Relaxed structures from a DFT study of these cases:
- interstitial Br in Ru (P63/mmc)
- a neutral Ru vacancy in Ru (P63/mmc)
- Br trapped at a vacancy in Ru (P63/mmc)
- Br migration by the interstitial mechanism in Ru (P63/mmc)

They can include metastable forms, forms that only their symmetry keeps from distorting, and reference structures, such as a clean host or a free molecule. Many lattices were held, and may come from another functional. Learned potentials proposed many of the starting structures, and made any amorphous part.

A supercell (1 Br and 96 Ru atoms), relaxed in r2SCAN:
97
Lattice="10.8188 0 0 -5.4094 9.3694 0 0 0 12.783" pbc="T T T"
Ru -0.001 1.561 0.404
Ru 2.718 1.547 1.03
Ru 8.099 1.547 1.031
Ru 5.408 1.565 1.049
Ru -1.348 3.923 1.03
Ru 1.345 3.924 1.03
Ru -2.709 6.245 1.049
Ru 2.706 6.245 1.049
Ru -4.038 8.584 1.03
Ru 4.036 8.584 1.03
Ru 4.046 3.898 1.063
Ru 6.77 3.898 1.063
Ru -0.001 6.238 1.068
Ru 5.408 6.258 1.063
Ru -1.36 8.593 1.068
Ru 1.358 8.593 1.068
Br -0.001 1.563 2.541
Ru 4.123 0.819 3.188
Ru 6.693 0.819 3.188
Ru 2.701 3.122 3.205
Ru 5.408 3.112 3.191
Ru 8.116 3.122 3.205
Ru -1.42 5.506 3.188
Ru 1.418 5.506 3.188
Ru 4.045 5.472 3.191
Ru 6.771 5.471 3.191
Ru -2.705 7.731 3.188
Ru 2.703 7.731 3.188
Ru -0.001 7.808 3.19
Ru 5.408 7.812 3.206
Ru 1.709 0.574 3.423
Ru 9.107 0.574 3.424
Ru -0.001 3.538 3.424
Ru -0.001 1.562 5.35
Ru 4.055 3.904 5.341
Ru 6.761 3.904 5.341
Ru 5.408 6.247 5.341
Ru -0.001 6.261 5.328
Ru -1.341 8.581 5.328
Ru 1.338 8.581 5.328
Ru 2.764 1.602 5.409
Ru 5.408 1.57 5.35
Ru 8.052 1.602 5.41
Ru -1.419 3.937 5.41
Ru 1.417 3.937 5.41
Ru -2.713 6.242 5.35
Ru 2.711 6.242 5.351
Ru -4.063 8.516 5.409
Ru 4.061 8.515 5.409
Ru 1.357 0.777 7.454
Ru 4.076 0.77 7.466
Ru 6.741 0.771 7.466
Ru 9.46 0.778 7.454
Ru -0.001 3.129 7.454
Ru 2.72 3.132 7.482
Ru 5.408 3.127 7.464
Ru 8.097 3.133 7.482
Ru -1.355 5.488 7.466
Ru 1.353 5.488 7.466
Ru 4.059 5.463 7.464
Ru 6.758 5.463 7.463
Ru -2.687 7.796 7.466
Ru -0.001 7.808 7.463
Ru 2.685 7.796 7.466
Ru 5.409 7.789 7.482
Ru -0.001 1.561 9.58
Ru 2.736 1.574 9.551
Ru 5.408 1.565 9.59
Ru 8.081 1.575 9.55
Ru -1.38 3.925 9.551
Ru 1.379 3.925 9.551
Ru 4.06 3.906 9.587
Ru 6.757 3.906 9.586
Ru -2.709 6.244 9.59
Ru 2.707 6.244 9.59
Ru 5.408 6.242 9.586
Ru -0.001 6.256 9.598
Ru -4.053 8.554 9.551
Ru -1.345 8.583 9.598
Ru 1.343 8.584 9.598
Ru 4.052 8.554 9.55
Ru 1.491 0.7 11.558
Ru 9.326 0.7 11.558
Ru -0.001 3.284 11.558
Ru 4.066 0.787 11.708
Ru 6.751 0.787 11.708
Ru 2.705 3.124 11.705
Ru 5.408 3.127 11.726
Ru 8.111 3.124 11.704
Ru -1.364 5.471 11.708
Ru 1.361 5.471 11.708
Ru 4.059 5.463 11.725
Ru 6.757 5.463 11.726
Ru -2.706 7.796 11.708
Ru -0.001 7.808 11.742
Ru 2.704 7.796 11.708
Ru 5.408 7.806 11.704

A supercell (1 Br and 96 Ru atoms), relaxed in r2SCAN:
97
Lattice="10.8188 0 0 -5.4094 9.3694 0 0 0 12.783" pbc="T T T"
Ru 2.704 1.954 0.872
Ru -4.394 8.392 0.875
Ru -1.013 8.39 0.873
Ru -2.704 6.215 1.05
Ru -0.025 1.576 1.05
Ru 5.434 1.576 1.051
Ru 8.114 1.553 1.069
Ru -1.344 3.908 1.069
Ru 6.755 3.908 1.069
Ru 1.329 3.956 1.073
Ru 4.08 3.956 1.073
Ru 0.034 6.199 1.074
Ru 2.705 6.246 1.064
Ru 5.376 6.2 1.073
Ru 1.409 8.583 1.074
Ru 4.001 8.583 1.073
Br 2.708 0.003 1.851
Ru 6.762 0.794 3.205
Ru 9.467 0.794 3.205
Ru -0.011 3.116 3.205
Ru 5.421 3.116 3.205
Ru 8.115 3.123 3.195
Ru 2.705 3.156 3.221
Ru -1.364 5.459 3.205
Ru 1.35 5.464 3.213
Ru 4.06 5.464 3.213
Ru 6.774 5.459 3.205
Ru 0.03 7.791 3.221
Ru 2.705 7.811 3.213
Ru 5.379 7.79 3.221
Ru 1.197 0.869 3.36
Ru 4.214 0.871 3.362
Ru -2.705 7.63 3.358
Ru 8.115 1.564 5.336
Ru -1.354 3.903 5.336
Ru 1.348 3.91 5.336
Ru 4.063 3.91 5.336
Ru 6.765 3.903 5.336
Ru 0.003 6.238 5.336
Ru 2.705 6.246 5.314
Ru 5.407 6.238 5.336
Ru 1.361 8.59 5.336
Ru 4.049 8.59 5.336
Ru -0.037 1.583 5.404
Ru 2.705 1.585 5.373
Ru 5.448 1.584 5.405
Ru -2.704 6.204 5.404
Ru -4.077 8.577 5.373
Ru -1.332 8.576 5.373
Ru 1.349 0.783 7.47
Ru 4.062 0.783 7.47
Ru 6.772 0.783 7.462
Ru 9.457 0.783 7.462
Ru -0.006 3.131 7.461
Ru 2.705 3.135 7.461
Ru 5.417 3.131 7.462
Ru 8.115 3.123 7.46
Ru -1.349 5.456 7.461
Ru 1.355 5.467 7.452
Ru 4.056 5.467 7.452
Ru 6.759 5.456 7.461
Ru -2.704 7.803 7.47
Ru 0.011 7.802 7.461
Ru 2.705 7.806 7.452
Ru 5.399 7.802 7.461
Ru -0.006 1.565 9.596
Ru 2.705 1.559 9.575
Ru 5.416 1.565 9.596
Ru 8.115 1.568 9.588
Ru -1.357 3.901 9.588
Ru 1.333 3.917 9.566
Ru 4.078 3.917 9.566
Ru 6.768 3.901 9.588
Ru -2.704 6.239 9.596
Ru 0.002 6.222 9.565
Ru 2.705 6.246 9.568
Ru 5.408 6.223 9.566
Ru -4.054 8.59 9.575
Ru -1.354 8.59 9.575
Ru 1.375 8.6 9.566
Ru 4.036 8.599 9.566
Ru 2.705 3.19 11.587
Ru 0.057 7.775 11.587
Ru 5.353 7.776 11.588
Ru 1.335 0.79 11.682
Ru 4.075 0.79 11.682
Ru 6.771 0.782 11.709
Ru 9.458 0.782 11.709
Ru -0.005 3.13 11.709
Ru 5.415 3.13 11.709
Ru 8.114 3.123 11.737
Ru -1.348 5.457 11.709
Ru 1.357 5.468 11.687
Ru 4.054 5.468 11.688
Ru 6.759 5.457 11.709
Ru -2.704 7.787 11.682
Ru 2.705 7.803 11.688

A supercell (1 Br and 95 Ru atoms), relaxed in r2SCAN:
96
Lattice="10.8188 0 0 -5.4094 9.3694 0 0 0 12.783" pbc="T T T"
Br 0 1.558 0.811
Ru 2.779 1.566 1.076
Ru 5.409 1.554 1.066
Ru 8.039 1.566 1.077
Ru 4.054 3.902 1.07
Ru 6.764 3.902 1.07
Ru -1.394 3.966 1.077
Ru 1.393 3.966 1.077
Ru -2.699 6.25 1.066
Ru -0.001 6.24 1.069
Ru 2.697 6.25 1.066
Ru 5.409 6.25 1.07
Ru -4.024 8.522 1.077
Ru 4.023 8.522 1.077
Ru -1.358 8.592 1.069
Ru 1.357 8.592 1.069
Ru 4.062 0.782 3.208
Ru 6.756 0.782 3.208
Ru 2.693 3.117 3.196
Ru 5.409 3.125 3.204
Ru 8.124 3.117 3.196
Ru -1.357 5.47 3.208
Ru 1.355 5.47 3.208
Ru 4.058 5.465 3.204
Ru 6.759 5.465 3.204
Ru -2.704 7.803 3.208
Ru -0.001 7.808 3.199
Ru 2.703 7.803 3.208
Ru 5.409 7.82 3.196
Ru 1.37 0.77 3.255
Ru 9.447 0.77 3.255
Ru -0.001 3.144 3.254
Ru -0.001 1.562 5.318
Ru 2.712 1.563 5.337
Ru 5.409 1.562 5.334
Ru 8.106 1.563 5.337
Ru -1.358 3.91 5.337
Ru 1.357 3.91 5.337
Ru 4.054 3.903 5.329
Ru 6.763 3.903 5.329
Ru -2.706 6.246 5.334
Ru 0 6.247 5.327
Ru 2.705 6.246 5.334
Ru 5.409 6.249 5.329
Ru -4.055 8.581 5.337
Ru -1.352 8.588 5.328
Ru 1.352 8.588 5.327
Ru 4.054 8.581 5.337
Ru 1.356 0.778 7.457
Ru 4.061 0.779 7.461
Ru 6.757 0.779 7.46
Ru 9.461 0.778 7.457
Ru -0.001 3.128 7.457
Ru 2.703 3.123 7.45
Ru 5.409 3.126 7.46
Ru 8.114 3.123 7.45
Ru -1.354 5.47 7.461
Ru 1.352 5.47 7.461
Ru 4.059 5.464 7.46
Ru 6.759 5.464 7.46
Ru -2.702 7.805 7.461
Ru -0.001 7.808 7.458
Ru 2.7 7.805 7.461
Ru 5.409 7.809 7.45
Ru -0.001 1.562 9.578
Ru 2.715 1.567 9.58
Ru 5.409 1.563 9.582
Ru 8.103 1.567 9.58
Ru -1.363 3.91 9.58
Ru 1.361 3.91 9.58
Ru 4.054 3.902 9.587
Ru 6.764 3.902 9.587
Ru -2.706 6.245 9.582
Ru -0.001 6.25 9.589
Ru 2.705 6.245 9.582
Ru 5.409 6.25 9.587
Ru -4.057 8.577 9.58
Ru -1.35 8.587 9.589
Ru 1.349 8.587 9.589
Ru 4.056 8.577 9.58
Ru 1.404 0.75 11.668
Ru 4.059 0.782 11.71
Ru 6.759 0.782 11.71
Ru 9.414 0.75 11.668
Ru 2.704 3.123 11.72
Ru 5.409 3.126 11.716
Ru 8.114 3.123 11.72
Ru 0 3.183 11.669
Ru -1.355 5.467 11.71
Ru 1.354 5.467 11.71
Ru 4.059 5.464 11.716
Ru 6.759 5.464 11.716
Ru -2.705 7.805 11.71
Ru -0.001 7.808 11.717
Ru 2.704 7.805 11.71
Ru 5.409 7.808 11.719
